Relaxed crystal structures

CaIrB2 (Pnma), relaxed in PBEsol:
{"group": "Pnma", "cell": {"a": 5.883, "b": 5.272, "c": 6.281}, "sites": [["Ca", "4c", 0.0101, 0.25, 0.6601], ["Ir", "4c", 0.182, 0.25, 0.1851], ["B", "8d", 0.3717, 0.0844, 0.4615]]}

YIrB2 (Pnma), relaxed in r2SCAN:
{"group": "Pnma", "cell": {"a": 5.92, "b": 5.338, "c": 6.343}, "sites": [["Y", "4c", 0.0111, 0.25, 0.6634], ["Ir", "4c", 0.1883, 0.25, 0.1804], ["B", "8d", 0.3715, 0.0907, 0.4653]]}

VIr2B2 (Cc), relaxed in r2SCAN:
{"group": "Cc", "cell": {"a": 8.07, "b": 4.658, "c": 5.889, "beta": 103.04}, "sites": [["V", "4a", 0, 0.114, 0], ["Ir", "4a", 0.1876, 0.6133, 0.1805], ["Ir", "4a", 0.3423, 0.1125, 0.0938], ["B", "4a", 0.0019, 0.351, 0.341], ["B", "4a", 0.19, 0.1794, 0.3464]]}

Y4Ir4B7 (P1), relaxed in r2SCAN:
{"group": "P1", "cell": {"a": 5.947, "b": 5.326, "c": 6.303, "alpha": 91.74, "beta": 90.2, "gamma": 90.16}, "sites": [["Y", "1a", 0.0111, 0.25, 0.6634], ["Y", "1a", 0.4988, 0.7754, 0.168], ["Y", "1a", 0.9929, 0.7619, 0.3428], ["Y", "1a", 0.5133, 0.2506, 0.8351], ["Ir", "1a", 0.1876, 0.2812, 0.1765], ["Ir", "1a", 0.321, 0.7289, 0.6862], ["Ir", "1a", 0.8226, 0.7533, 0.8275], ["Ir", "1a", 0.6874, 0.2651, 0.3253], ["B", "1a", 0.3718, 0.4353, 0.4378], ["B", "1a", 0.6322, 0.6007, 0.5385], ["B", "1a", 0.6423, 0.9213, 0.5477], ["B", "1a", 0.1375, 0.9284, 0.9691], ["B", "1a", 0.1375, 0.6031, 0.9662], ["B", "1a", 0.8715, 0.0992, 0.0395], ["B", "1a", 0.8658, 0.4198, 0.0389]]}

ScIr2B2 (P31), relaxed in r2SCAN:
{"group": "P3_1", "cell": {"a": 4.978, "c": 8.322}, "sites": [["Sc", "3a", 0.8713, 0.8566, 0], ["Ir", "3a", 0.2019, 0.534, 0.1417], ["Ir", "3a", 0.5607, 0.2199, 0.0705], ["B", "3a", 0.6194, 0.9232, 0.2391], ["B", "3a", 0.6234, 0.5777, 0.2459]]}

ZrIr2B2 (P31), relaxed in r2SCAN:
{"group": "P3_1", "cell": {"a": 4.952, "c": 8.58}, "sites": [["Zr", "3a", 0.8604, 0.8569, 0], ["Ir", "3a", 0.2019, 0.5286, 0.1332], ["Ir", "3a", 0.549, 0.2116, 0.0691], ["B", "3a", 0.6124, 0.9171, 0.2402], ["B", "3a", 0.6194, 0.5688, 0.2442]]}

NbIr4ZnB4 (P1), relaxed in r2SCAN:
{"group": "P1", "cell": {"a": 4.906, "b": 4.787, "c": 5.571, "alpha": 100.1, "beta": 99.32, "gamma": 63.53}, "sites": [["Nb", "1a", 0.888, 0.112, 0], ["Zn", "1a", 0.0772, 0.9046, 0.4931], ["Ir", "1a", 0.6011, 0.7991, 0.2068], ["Ir", "1a", 0.7807, 0.5899, 0.7198], ["Ir", "1a", 0.2484, 0.4355, 0.1133], ["Ir", "1a", 0.3926, 0.2864, 0.6051], ["B", "1a", 0.6501, 0.3536, 0.3606], ["B", "1a", 0.3548, 0.6735, 0.8637], ["B", "1a", -0.0237, 0.4069, 0.3712], ["B", "1a", 0.3949, 0.0056, 0.8579]]}

NbIr2B2 (P31), relaxed in r2SCAN:
{"group": "P3_1", "cell": {"a": 4.751, "c": 8.872}, "sites": [["Nb", "3a", 0.8492, 0.8513, 0], ["Ir", "3a", 0.1883, 0.5089, 0.1223], ["Ir", "3a", 0.5181, 0.1839, 0.0642], ["B", "3a", 0.6196, 0.9125, 0.2342], ["B", "3a", 0.6328, 0.5508, 0.2348]]}
